Relaxed structures: R-3 BiI3(0001) on Cmcm Ta3N5(001)

2 cells of BiI3(0001) on 5 of Ta3N5(001), with [1-210] along [310]; the film is strained by +4.5% and −4.1% in the plane and +0.4% along its normal. The learned potential PET-MAD placed the film on the substrate, for up to three pairs of terminations. DFT then relaxed up to 6 Å on each side of the interface, with the rest of the substrate held and the rest of the film rigid, and the same atoms of each slab alone.

The interface (12 Bi, 36 I, 125 N and 75 Ta atoms), relaxed in r2SCAN+rVV10:
248
Lattice="5.811 5.1202 0 -7.7481 10.2404 0 0 0 57.6" pbc="T T F"
N 1.934 2.02 6.57
N -3.877 7.14 6.57
N -0.003 7.14 6.57
N 3.871 7.14 6.57
N -1.94 12.26 6.57
Ta -0.003 1.461 6.836
Ta -1.94 6.581 6.836
Ta 1.934 6.581 6.836
Ta -3.877 11.702 6.836
Ta -0.003 11.702 6.836
N -1.939 4.817 7.292
N 1.935 4.817 7.292
N -3.876 9.937 7.292
N -0.002 9.937 7.292
N -1.939 15.057 7.292
Ta -1.938 3.241 8.395
Ta 1.936 3.241 8.395
Ta -3.875 8.361 8.395
Ta -0.001 8.361 8.395
Ta -1.938 13.481 8.395
N -0.001 2.507 8.505
N -1.938 7.627 8.505
N 1.936 7.627 8.505
N -3.875 12.748 8.505
N -0.001 12.748 8.505
N -1.935 4.658 9.903
N 1.939 4.658 9.903
N -3.873 9.778 9.903
N 0.002 9.778 9.903
N -1.935 14.898 9.903
N 1.937 1.987 10.307
N -3.875 7.107 10.307
N 0 7.107 10.307
N 3.874 7.107 10.307
N -1.938 12.227 10.307
Ta 0.003 1.381 10.505
Ta -1.935 6.501 10.505
Ta 1.94 6.501 10.505
Ta -3.872 11.621 10.505
Ta 0.002 11.621 10.505
Ta -1.937 3.752 11.717
Ta 1.937 3.752 11.717
Ta -3.874 8.872 11.717
Ta 0 8.872 11.717
Ta -1.937 13.992 11.717
N 0 3.158 11.857
N -5.811 8.278 11.857
N -1.937 8.278 11.857
N 1.937 8.278 11.857
N -3.874 13.398 11.857
N 0 0.482 12.325
N -1.937 5.602 12.325
N 1.937 5.602 12.325
N -3.874 10.722 12.325
N 0 10.722 12.325
Ta 0 2.016 13.668
N -1.937 2.694 13.668
N 1.937 2.694 13.668
Ta -1.937 7.136 13.668
Ta 1.937 7.137 13.668
N -3.874 7.814 13.668
N 0 7.814 13.668
Ta -3.874 12.257 13.668
Ta 0 12.257 13.668
N -1.937 12.934 13.668
N 0 0.482 15.012
N -1.937 5.602 15.012
N 1.937 5.602 15.012
N -3.874 10.722 15.012
N 0 10.722 15.012
N 0 3.158 15.48
N -5.811 8.278 15.48
N -1.937 8.278 15.48
N 1.937 8.278 15.48
N -3.874 13.398 15.48
Ta -1.937 3.752 15.62
Ta 1.937 3.752 15.62
Ta -3.874 8.872 15.62
Ta 0 8.872 15.62
Ta -1.937 13.992 15.62
Ta 0 1.369 16.853
Ta -1.937 6.489 16.853
Ta 1.937 6.489 16.853
Ta -3.874 11.609 16.853
Ta 0 11.609 16.853
N 1.937 1.963 16.993
N -3.874 7.083 16.993
N 0 7.083 16.993
N 3.874 7.083 16.993
N -1.937 12.203 16.993
N -1.937 4.639 17.46
N 1.937 4.639 17.46
N -3.874 9.759 17.46
N 0 9.759 17.46
N -1.937 14.879 17.46
N 0 2.426 18.804
Ta -1.937 3.104 18.804
Ta 1.937 3.104 18.804
N -1.937 7.547 18.804
N 1.937 7.547 18.804
Ta -3.874 8.224 18.804
Ta 0 8.224 18.804
N -3.874 12.667 18.804
N 0 12.667 18.804
Ta -1.937 13.344 18.804
N -1.937 4.639 20.148
N 1.937 4.639 20.148
N -3.874 9.759 20.148
N 0 9.759 20.148
N -1.937 14.879 20.148
N 1.937 1.963 20.616
N -3.874 7.083 20.616
N 0 7.083 20.616
N 3.874 7.083 20.616
N -1.937 12.203 20.616
Ta 0 1.369 20.756
Ta -1.937 6.489 20.756
Ta 1.937 6.489 20.756
Ta -3.874 11.609 20.756
Ta 0 11.609 20.756
Ta -1.937 3.752 21.989
Ta 1.937 3.752 21.989
Ta -3.874 8.872 21.989
Ta 0 8.872 21.989
Ta -1.937 13.992 21.989
N 0 3.158 22.129
N -5.811 8.278 22.129
N -1.937 8.278 22.129
N 1.937 8.278 22.129
N -3.874 13.398 22.129
N 0 0.482 22.597
N -1.937 5.602 22.597
N 1.937 5.602 22.597
N -3.874 10.722 22.597
N 0 10.722 22.597
Ta 0 2.016 23.94
N -1.937 2.694 23.94
N 1.937 2.694 23.94
Ta -1.937 7.136 23.94
Ta 1.937 7.137 23.94
N -3.874 7.814 23.94
N 0 7.814 23.94
Ta -3.874 12.257 23.94
Ta 0 12.257 23.94
N -1.937 12.934 23.94
N 0 0.482 25.284
N -1.937 5.602 25.284
N 1.937 5.602 25.284
N -3.874 10.722 25.284
N 0 10.722 25.284
N 0 3.158 25.752
N -5.811 8.278 25.752
N -1.937 8.278 25.752
N 1.937 8.278 25.752
N -3.874 13.398 25.752
Ta -1.937 3.752 25.892
Ta 1.937 3.752 25.892
Ta -3.874 8.872 25.892
Ta 0 8.872 25.892
Ta -1.937 13.992 25.892
Ta 0.001 1.387 27.094
Ta -1.934 6.511 27.095
Ta 1.944 6.515 27.094
Ta -3.885 11.624 27.095
Ta -0.002 11.627 27.096
N 1.936 1.981 27.294
N -3.875 7.095 27.298
N 0.003 7.1 27.304
N 3.877 7.101 27.301
N -1.942 12.216 27.296
N -1.928 4.659 27.709
N 1.939 4.659 27.714
N -3.885 9.77 27.706
N 0.003 9.775 27.712
N -1.947 14.89 27.699
N 0.017 2.507 29.098
N -1.942 7.596 29.102
N 1.95 7.612 29.099
N -3.885 12.712 29.105
N -0.011 12.702 29.104
Ta -1.918 3.254 29.192
Ta 1.948 3.257 29.188
Ta -3.889 8.332 29.175
Ta 0 8.346 29.181
Ta -1.945 13.446 29.162
N -3.869 9.883 30.336
N -1.907 15.017 30.293
N -1.943 4.779 30.396
N 1.964 4.778 30.4
N -0.021 9.886 30.377
Ta 0.018 1.42 30.763
Ta -1.938 6.568 30.793
Ta 1.956 6.576 30.779
Ta -3.879 11.649 30.792
Ta -0.021 11.662 30.804
N 0.012 7.104 30.942
N 3.903 7.109 30.942
N 1.934 1.993 30.992
N -3.889 7.105 30.966
N -1.961 12.247 30.984
I 5.107 4.902 33.447
I 0.591 3.894 33.478
I 2.121 7.968 33.589
I -2.009 7.308 33.819
I -4.301 11.018 33.822
I 0.094 11.457 33.862
Bi -1.205 2.187 35.319
Bi -6.245 9.072 35.407
Bi 0.364 6.215 35.47
Bi -1.995 9.926 35.555
I 1.099 1.252 37.205
I 2.824 5.47 37.154
I -2.262 12.49 37.234
I -1.543 4.62 37.262
I -3.964 8.325 37.342
I 0.212 8.775 37.325
I 0.953 3.721 40.578
I 5.2 4.604 40.623
I -1.58 7.164 40.623
I 2.599 8.14 40.585
I -4.181 10.7 40.585
I -0.015 11.402 40.578
Bi -0.93 2.019 42.389
Bi 3.287 2.954 42.411
Bi -3.493 5.514 42.411
Bi -1.899 9.7 42.389
I 1.4 1.263 44.229
I -1.21 4.519 44.215
I 2.968 5.492 44.177
I -3.812 8.052 44.177
I 0.431 8.943 44.229
I -2.178 12.199 44.215
I 1.187 3.784 47.493
I -1.439 7.039 47.478
I 2.833 7.928 47.514
I -3.946 10.488 47.514
I 0.219 11.464 47.493
I -2.408 14.72 47.478
Bi -3.299 5.331 49.291
Bi 0.926 6.281 49.294
Bi -5.854 8.841 49.294
Bi -4.268 13.011 49.291
I -0.938 4.579 51.106
I 3.206 5.268 51.102
I -3.573 7.828 51.102
I 0.598 8.804 51.068
I -6.181 11.364 51.068
I -1.906 12.259 51.106

The strained slab of R-3 BiI3(0001) alone (12 Bi and 36 I atoms), relaxed in r2SCAN+rVV10:
48
Lattice="5.811 5.1202 0 -7.7481 10.2404 0 0 0 30.72" pbc="T T F"
I 0.797 3.848 6.691
I 4.966 4.82 6.662
I -1.813 7.383 6.665
I 2.333 8.075 6.657
I -4.444 10.639 6.661
I -0.173 11.531 6.685
Bi -1.118 2.197 8.47
Bi 0.47 6.372 8.467
Bi -6.308 8.93 8.466
Bi -2.082 9.881 8.472
I -1.437 4.721 10.248
I -2.406 12.407 10.247
I 1.173 1.186 10.273
I 2.831 5.608 10.281
I -3.945 8.171 10.283
I 0.204 8.867 10.277
I 0.956 3.715 13.535
I 2.601 8.134 13.541
I -4.178 10.694 13.541
I -0.012 11.396 13.535
I 5.203 4.598 13.579
I -1.577 7.158 13.579
Bi -0.927 2.013 15.346
Bi -1.896 9.694 15.346
Bi 3.29 2.948 15.367
Bi -3.49 5.508 15.367
I 2.971 5.486 17.133
I -3.809 8.046 17.133
I 1.403 1.257 17.185
I -1.207 4.513 17.171
I 0.434 8.937 17.185
I -2.175 12.193 17.171
I 1.19 3.778 20.449
I -1.436 7.033 20.435
I 0.222 11.458 20.449
I -2.405 14.713 20.435
I 2.836 7.922 20.47
I -3.943 10.482 20.47
Bi -3.296 5.325 22.247
Bi -4.265 13.005 22.247
Bi 0.929 6.275 22.251
Bi -5.851 8.835 22.251
I 0.601 8.798 24.024
I -6.178 11.358 24.024
I -0.935 4.573 24.063
I 3.209 5.262 24.058
I -3.571 7.822 24.058
I -1.904 12.254 24.063
